Relaxed structures: amorphous C50B26N24 at 3.153 g/cm³

A learned potential made each cell by melting and quenching, and DFT then relaxed it at 0 K.

A cell of the glass, at a fixed density (26 B, 50 C and 24 N atoms), relaxed in r2SCAN+rVV10:
100
Lattice="8.6238 0 0 0 8.6238 0 0 0 8.6238" pbc="T T T"
N 6.033 5.7 0.301
C 2.255 0.266 0.388
C 2.079 5.226 0.471
B 5.031 4.681 0.698
B 3.623 7.189 0.715
C 2.012 7.56 0.807
N 6.599 1.225 0.852
B 8.161 3.587 0.948
B 8.102 0.811 0.976
N 8.423 6.477 0.969
B 5.526 0.103 1.073
C 3.039 1.164 1.128
C 2.595 2.577 1.149
N 0.017 2.263 1.517
B 6.695 6.334 1.486
C 4.314 0.976 1.688
C 0.802 7.325 1.734
B 8.265 5.031 1.828
C 2.236 4.951 1.944
B 1.389 2.09 1.997
N 4.689 4.325 1.985
C 6.104 7.617 2.035
C 6.348 1.902 2.12
B 3.248 3.699 2.184
C 3.801 6.923 2.163
C 8.613 8.482 2.199
C 5.021 1.806 2.526
B 7.648 2.414 2.637
N 6.912 5.36 2.65
C 0.875 5.134 2.747
C 2.74 6.105 2.761
C 4.912 7.373 2.837
B 5.791 4.421 2.921
B 7.355 7.845 2.931
N 1.304 6.641 2.951
N 1.659 1.411 3.19
C 0.654 0.433 3.451
N 3.227 3.242 3.728
N 7.011 0.231 3.913
B 4.689 2.53 3.852
C 7.293 6.24 3.857
C 8.019 2.481 4.138
N 5.732 3.607 4.06
C 0.742 4.674 4.176
C 3.092 5.723 4.173
B 1.261 7.771 4.184
C 8.157 0.965 4.341
B 2.045 2.339 4.281
C 4.938 7.41 4.291
N 2.726 8.018 4.442
C 0.656 3.208 4.624
C 3.209 4.331 4.716
C 8.136 5.383 4.81
C 3.602 6.92 4.775
C 6.824 3.127 4.874
C 1.947 5.149 4.907
C 6.256 6.806 4.851
N 5.191 1.53 5.008
C 5.171 0.073 5.223
C 6.666 8.252 5.17
N 2.637 1.715 5.502
B 2.778 0.282 5.64
C 7.463 4.208 5.637
C 8.046 0.188 5.686
C 6.143 2.076 5.733
C 0.513 7.77 5.675
N 3.784 3.879 5.946
B 0.027 6.322 6.023
C 0.218 3.512 6.176
B 6.212 6.111 6.246
B 3.407 2.527 6.32
C 1.56 5.638 6.294
B 3.742 6.96 6.314
N 4.179 8.441 6.262
N 6.366 4.658 6.503
C 1.679 8.157 6.627
B 4.72 4.573 6.809
C 7.934 1.013 6.926
C 0.202 2.248 6.923
C 1.125 4.477 6.946
N 4.795 6.128 6.916
N 6.536 1.481 6.97
C 2.323 6.768 7.013
N 7.658 6.277 7.277
B 4.488 0.449 7.485
N 4.125 1.875 7.469
C 1.287 1.949 7.688
C 1.354 0.491 7.885
B 6.971 4.902 7.873
C 8.459 0.168 8.168
C 4.86 2.691 8.199
N 4.523 3.996 8.189
B 5.199 6.661 8.175
B 6.387 2.285 8.34
C 1.551 4.221 8.275
B 8.176 7.18 8.295
C 1.881 2.893 8.54
N 7.291 3.532 8.473
C 2.368 6.502 8.508
N 4.839 8.033 8.523

A cell of the glass, at a fixed density (26 B, 50 C and 24 N atoms), relaxed in r2SCAN+rVV10:
100
Lattice="8.6238 0 0 0 8.6238 0 0 0 8.6238" pbc="T T T"
B 5.832 2.528 0.032
C 7.285 3.962 0.015
N 4.765 1.448 0.079
C 6.839 8.403 0.104
B 2.946 8.039 0.353
C 6.071 4.769 0.477
C 3.357 5.482 0.527
C 4.116 6.863 0.47
N 1.678 7.178 0.549
C 1.991 5.77 0.56
C 7.338 2.566 0.667
C 1.103 4.639 0.733
N 5.121 3.668 0.779
B 1.35 1.459 1.208
B 3.91 1.574 1.192
B 7.463 6.652 1.201
N 0.299 0.365 1.261
N 2.769 0.711 1.291
C 6.158 5.787 1.546
C 6.572 8.499 1.459
C 4.868 6.776 1.78
B 1.023 7.724 1.925
C 7.209 2.4 2.078
C 0.626 4.62 2.114
C 3.254 5.086 2.059
B 5.664 2.954 2.183
B 7.811 0.476 2.297
C 8.438 6.916 2.418
C 5.516 8.009 2.361
N 4.52 1.993 2.468
N 2.747 3.898 2.573
C 1.085 2.215 2.709
C 3.964 6.019 2.718
B 2.93 0.379 2.761
C 6.216 5.165 2.869
C 0.241 5.638 2.912
C 4.57 0.478 2.99
C 1.326 3.669 2.967
C 8.163 1.975 3.079
N 1.928 8.027 3.108
N 5.811 3.975 3.2
B 3.42 2.818 3.332
N 7.895 7.951 3.436
N 2.364 1.705 3.521
B 6.447 7.477 3.646
N 6.53 5.997 3.834
C 3.971 5.998 4.127
C 0.42 5.317 4.293
C 5.047 0.625 4.382
C 7.594 2.016 4.445
C 1.022 4.086 4.449
C 1.535 8.286 4.508
B 5.483 3.415 4.558
C 6.083 1.829 4.718
N 3.888 3.442 4.68
C 0.074 7.926 4.721
C 2.339 1.134 4.848
C 3.623 4.901 4.877
N 5.736 8.01 4.893
B 6.668 5.455 5.136
B 4.641 6.96 5.135
C 3.855 0.664 5.345
C 0.105 6.382 5.297
C 2.146 7.43 5.523
C 8.166 2.518 5.615
N 5.897 4.409 5.552
C 0.902 3.243 5.75
N 2.029 2.099 5.981
N 7.51 6.121 6.01
C 1.404 6.404 5.98
C 8.132 8.519 5.993
B 3.635 2.861 6.108
C 6.114 1.469 6.169
B 3.328 7.974 6.243
B 6.55 8.549 6.211
C 4.526 1.551 6.397
B 3.409 5.266 6.378
N 4.2 6.695 6.52
N 1.917 5.377 6.705
C 7.273 2.313 6.792
C 5.57 4.285 6.896
C 1.103 4.201 7.048
N 4.064 4.033 7.07
C 0.408 8.614 7.183
B 1.665 1.145 7.277
B 7.104 6.257 7.368
C 6.475 3.308 7.502
N 3.019 0.202 7.6
C 4.138 1.047 7.64
N 6.167 7.875 7.604
N 5.828 5.459 7.774
B 5.019 6.809 7.783
B 0.567 7.341 8.119
B 8.211 1.883 8.204
B 8.592 4.765 8.245
N 1.196 2.076 8.422
B 1.823 3.495 8.425
C 8.138 6.318 8.408
C 8.191 0.344 8.514
B 3.654 3.977 8.587

A cell of the glass, at a fixed density (26 B, 50 C and 24 N atoms), relaxed in r2SCAN+rVV10:
100
Lattice="8.6238 0 0 0 8.6238 0 0 0 8.6238" pbc="T T T"
N 2.998 5.785 0.046
N 6.771 1.098 0.056
C 2.941 8.496 0.094
C 7.049 3.555 0.199
B 7.743 8.583 0.177
B 1.875 0.977 0.283
N 0.801 6.501 0.504
B 3.74 2.947 0.725
C 7.164 2.335 0.756
B 1.251 3.154 0.847
B 5.551 0.832 0.978
C 6.737 5.815 0.99
C 5.006 7.808 0.96
N 2.372 2.271 1.091
C 7.381 4.637 1.071
N 4.782 2.007 1.151
C 3.76 8.414 1.164
B 2.977 5.333 1.36
C 0.977 0.346 1.499
C 8.236 8.463 1.646
N 3.786 4.187 1.655
B 0.672 5.978 1.852
C 0.314 3.182 2.104
C 8.379 4.586 2.128
C 7.615 2.281 2.16
C 6.886 6.661 2.277
C 5.737 7.664 2.29
N 6.008 0.533 2.405
N 2.1 5.864 2.389
C 3.216 0.098 2.474
C 7.452 0.812 2.523
N 8.257 7.187 2.469
C 1.742 0.165 2.586
B 4.851 1.908 2.615
B 2.323 2.199 2.587
B 4.721 4.351 2.613
C 3.513 1.473 3.244
N 1.255 2.937 3.214
N 5.317 3.17 3.257
B 6.838 3.174 3.337
C 3.573 7.679 3.346
C 7.596 4.614 3.43
C 4.86 7.093 3.411
C 5.133 5.553 3.502
C 6.646 5.756 3.501
B 2.034 5.361 3.694
N 7.79 0.445 3.802
B 8.54 7.808 3.951
C 1.414 8.333 3.965
C 1.372 4.011 4.191
C 2.642 7.602 4.354
C 8.583 4.608 4.611
C 3.328 1.387 4.732
N 7.085 2.579 4.74
B 4.778 3.446 4.737
B 7.79 1.312 4.825
C 2.479 6.288 4.828
C 5.47 7.41 4.758
C 4.83 4.977 4.908
C 6.66 6.492 4.853
C 2.327 0.289 5.087
N 7.947 7.07 5.216
C 2.239 3.781 5.345
C 5.609 0.025 5.384
C 3.207 2.767 5.419
B 8.086 3.426 5.421
B 4.699 1.18 5.468
C 5.724 2.532 5.472
C 3.66 5.673 5.54
B 0.073 5.821 5.7
C 5.864 5.686 5.904
N 8.447 0.847 5.953
C 1.627 6.137 6.04
C 4.666 6.658 6.073
C 2.514 4.895 6.321
B 7.792 8.199 6.345
N 6.391 0.087 6.417
C 2.197 0.003 6.581
N 0.182 3.097 6.571
B 0.536 1.719 6.742
C 6.094 2.696 6.851
B 3.617 2.488 6.956
C 1.796 7.235 6.96
N 4.378 1.165 7.056
N 8.11 5.414 7.134
C 6.506 5.207 7.194
N 4.433 7.401 7.241
N 1.634 1.152 7.409
B 6.002 1.243 7.357
C 3.588 8.566 7.366
B 0.257 4.149 7.51
C 6.421 3.77 7.561
N 8.146 7.827 7.707
B 2.7 4.537 7.835
N 3.632 3.408 7.958
B 8.511 6.514 8.088
N 1.282 4.051 8.441
C 6.046 6.039 8.381
C 5.143 7.033 8.355
B 2.072 6.926 8.481

A cell of the glass, at a fixed density (26 B, 50 C and 24 N atoms), relaxed in r2SCAN+rVV10:
100
Lattice="8.6238 0 0 0 8.6238 0 0 0 8.6238" pbc="T T T"
B 5.886 2.337 0.002
N 5.235 7.351 0.068
C 7.726 0.545 0.226
B 1.128 4.882 0.238
C 4.295 2.863 0.343
B 5.08 0.168 0.377
B 1.153 7.536 0.411
N 6.414 0.912 0.516
B 8.41 2.737 0.486
B 3.16 6.176 0.584
N 6.891 3.211 0.676
N 8.223 7.97 0.681
N 7.087 5.749 0.774
B 5.65 6.205 0.893
N 4.431 5.436 1.27
N 2.12 7 1.458
N 0.695 2.482 1.699
C 3.732 2.677 1.688
N 0.939 4.827 1.737
C 4.438 0.372 1.881
B 7.983 5.347 2.008
B 6.153 0.778 2.088
B 6.804 3.223 2.124
C 3.551 1.373 2.199
B 8.018 7.86 2.311
B 1.079 1.337 2.436
B 1.232 3.562 2.398
B 1.404 6.082 2.407
N 3.343 3.685 2.512
B 3.897 5.054 2.62
N 4.31 7.809 2.573
N 6.605 8.113 2.643
N 0.352 0.212 2.793
N 6.481 2.023 2.772
N 7.322 4.321 2.773
N 8.549 6.527 2.765
B 2.915 7.449 2.779
C 2.548 1.217 3.22
B 5.535 7.334 3.168
N 2.751 6.066 3.252
C 2.328 3.484 3.605
C 2.38 8.504 3.86
C 0.891 8.617 4.12
C 6.574 2.021 4.19
B 7.616 4.351 4.179
C 4.568 5.09 4.154
C 5.64 6.118 4.157
B 8.358 6.315 4.244
C 2.75 2.216 4.348
C 3.127 5.637 4.594
C 2.103 4.537 4.717
C 0.573 1.331 4.773
C 0.46 4.912 4.761
C 6.887 5.9 4.8
C 5.356 1.333 4.861
C 7.776 1.383 4.881
C 6.454 3.407 4.926
C 4.919 3.826 4.916
N 0.294 7.553 4.941
C 4.243 2.374 5.003
C 3.201 8.408 5.062
C 4.52 0.072 5.225
C 1.568 2.085 5.269
C 7.379 0.572 5.874
C 2.521 4.12 6.112
C 3.212 6.33 6.063
C 6.059 1.072 6.23
C 0.048 5.042 6.198
B 1.044 7.429 6.218
C 2.607 7.729 6.215
C 4.193 3.999 6.283
C 7.216 5.641 6.263
C 8.124 8.031 6.269
B 6.987 3.376 6.411
C 1.559 2.994 6.467
C 5.043 0.071 6.625
C 4.393 2.602 6.584
C 0.088 3.642 6.818
C 2.324 5.359 6.905
C 0.974 5.999 6.89
C 4.449 6.306 6.916
C 5.854 2.303 7.018
C 7.207 7.003 6.975
C 6.42 4.66 7.146
B 5.673 7.354 7.113
C 4.883 4.892 7.268
N 2.135 2.204 7.57
C 3.072 8.184 7.648
C 4.111 0.596 7.74
C 3.594 2.035 7.712
B 1.322 1.166 8.066
C 3.871 7.005 8.156
N 8.522 1.441 8.342
N 0.105 3.938 8.264
N 0.644 6.234 8.301
N 1.87 8.565 8.344
N 2.609 4.988 8.361
B 7.826 6.716 8.448
B 7.181 4.477 8.518
B 4.137 4.415 8.622

A cell of the glass, at a fixed density (26 B, 50 C and 24 N atoms), relaxed in r2SCAN+rVV10:
100
Lattice="8.6238 0 0 0 8.6238 0 0 0 8.6238" pbc="T T T"
B 1.613 7.425 0.038
C 6.315 4.904 0.101
N 5.702 2.495 0.165
N 0.094 6.946 0.235
N 7.83 0.796 0.304
C 1.11 2.789 0.304
C 8.453 3.51 0.731
B 3.582 8.444 1.05
C 3.277 3.905 1.217
C 3.491 1.953 1.303
C 2.202 2.763 1.317
C 3.492 6.129 1.319
N 2.651 7.347 1.324
B 6.305 7.802 1.342
C 6.136 5.287 1.606
C 7.301 0.408 1.666
B 5.786 2.746 1.735
N 2.735 5.021 1.739
B 8.434 6.88 1.777
C 8.053 3.637 1.981
N 3.473 0.792 2.059
N 4.264 2.989 2.074
N 7.022 6.369 2.09
C 6.616 4.042 2.299
C 4.697 6.169 2.298
C 5.228 7.587 2.43
N 8.374 8.326 2.355
C 6.599 1.533 2.506
B 1.786 7.424 2.539
C 1.627 2.735 2.647
N 0.849 6.325 2.619
B 1.746 5.262 2.765
C 0.377 3.254 2.974
C 2.979 0.736 3.426
C 5.739 1.061 3.573
B 3.933 2.991 3.611
B 6.881 6.274 3.6
N 2.189 8.199 3.611
C 5.341 8.321 3.609
C 2.353 2.103 3.668
C 6.497 4.136 3.727
C 4.486 5.736 3.777
B 8.081 8.289 3.79
B 7.446 1.872 3.864
N 2.175 4.992 4.043
C 0.053 3.327 4.31
B 3.515 4.484 4.3
C 5.814 5.192 4.313
N 7.37 7.236 4.434
C 4.813 1.916 4.528
N 8.12 0.847 4.567
C 7.246 3.262 4.594
C 3.841 0.787 4.792
C 3.977 6.754 4.84
B 2.62 7.426 4.786
C 2.046 2.268 5.027
C 4.682 8.108 4.951
C 1.009 3.15 5.331
B 1.747 5.055 5.371
N 0.484 5.818 5.705
C 5.675 5.151 5.807
C 2.9 1.387 5.915
B 6.851 7.406 5.858
C 4.853 2.674 5.967
N 3.149 4.693 5.989
N 1.894 7.764 5.987
B 8.136 0.763 6.05
B 6.948 3.136 6.138
B 4.229 5.825 6.107
B 0.645 7.168 6.093
N 5.579 8.199 6.104
C 5.568 3.782 6.51
N 6.716 5.986 6.472
C 8.114 5.43 6.645
N 8.085 7.968 6.629
B 2.042 0.331 6.735
C 0.562 3.192 6.734
C 7.22 1.768 6.801
C 3.801 2.204 6.853
C 7.948 4.012 6.939
C 0.158 1.788 7.031
B 3.093 3.643 7.215
N 4.554 6.422 7.518
B 5.048 7.93 7.542
C 1.593 3.63 7.723
B 6.044 6.168 7.864
C 1.372 5.107 8.023
N 1.58 0.266 8.14
C 5.368 3.873 8.145
C 0 5.609 8.122
C 2.247 6.098 8.061
B 7.769 7.964 8.148
B 6.824 1.702 8.196
C 0.613 1.334 8.387
B 4.249 1.631 8.431
C 7.742 4.392 8.425
C 3.648 5.776 8.432
N 4.256 0.163 8.453
C 3.898 4.254 8.457
N 6.364 7.528 8.46

A cell of the glass, at a fixed density (26 B, 50 C and 24 N atoms), relaxed in r2SCAN+rVV10:
100
Lattice="8.6238 0 0 0 8.6238 0 0 0 8.6238" pbc="T T T"
N 7.525 5.842 0.202
C 1.073 7.081 0.209
C 4.916 5.076 0.333
C 6.062 6.212 0.253
C 8.251 7.177 0.277
C 4.971 3.557 0.356
C 2.923 1.807 0.612
C 7.371 3.316 0.592
C 3.423 5.332 0.61
C 5.456 0.682 0.714
B 0.171 1.66 0.73
B 3.856 0.479 0.924
C 6.119 2.924 0.944
C 1.581 3.737 1.003
C 3.29 6.792 0.956
B 7.851 4.71 1.123
B 6.079 7.715 1.106
C 3.793 3.027 1.163
C 1.905 7.304 1.209
C 1.554 2.188 1.271
N 0.643 4.683 1.421
C 2.882 4.168 1.542
C 7.627 7.896 1.469
N 8.165 0.658 1.733
C 5.757 1.772 1.731
B 4.038 6.994 2.329
C 4.465 2.576 2.43
N 5.531 7.143 2.443
N 3.858 0.021 2.493
N 1.501 7.835 2.476
B 7.04 1.453 2.585
N 7.434 4.979 2.553
N 1.634 1.89 2.743
C 0.444 5.174 2.741
B 0.692 0.515 2.799
N 7.753 7.264 2.9
N 7.822 2.627 2.99
N 5.308 3.665 2.956
B 6.653 6.191 3.021
C 2.62 4.059 3.084
B 6.942 3.744 3.232
B 0.57 6.718 3.181
B 2.652 8.438 3.193
C 3.026 2.573 3.357
B 5.185 8.359 3.366
N 3.336 6.365 3.494
B 0.574 2.767 3.587
C 4.885 4.69 3.642
N 6.397 0.675 3.738
C 1.133 4.243 3.655
C 3.487 4.994 3.816
B 7.462 8.182 4.095
N 0.114 0.337 4.219
C 5.918 5.445 4.366
N 0.894 6.83 4.581
N 2.53 8.536 4.629
N 6.708 4.071 4.672
B 3.426 7.183 4.744
N 4.769 7.891 4.729
C 3.15 2.32 4.821
C 6.139 1.512 5.035
N 0.697 2.395 5.099
N 0.957 4.604 5.078
B 1.148 8.127 5.125
B 8.54 1.284 5.259
C 6.225 3.024 5.333
C 3.367 4.749 5.273
B 5.684 6.728 5.318
C 3.141 0.986 5.442
N 6.962 7.5 5.364
B 0.511 5.884 5.473
B 4.8 0.54 5.602
C 3.377 3.407 5.695
B 0.66 3.514 5.92
C 3.39 6.09 5.936
C 7.279 1.125 6.096
C 6.92 8.367 6.505
C 4.762 6.45 6.636
N 8.434 6.191 6.673
C 6.167 3.222 6.811
C 1.136 8.32 6.755
B 2.259 0.88 6.861
C 5.439 0.115 7.012
C 2.478 6.072 7.047
B 3.549 2.857 7.13
N 6.55 4.528 7.151
C 7.029 1.979 7.31
B 8.197 7.674 7.27
C 0.352 3.684 7.445
B 7.896 5.06 7.44
B 5.535 5.53 7.535
C 1.68 7.112 7.471
C 4.591 7.654 7.48
C 4.999 2.735 7.639
N 2.71 1.861 7.771
C 5.688 1.283 7.942
C 2.563 4.984 7.978
C 8.148 2.523 8.18
C 1.564 4.08 8.184
C 3.778 7.808 8.609
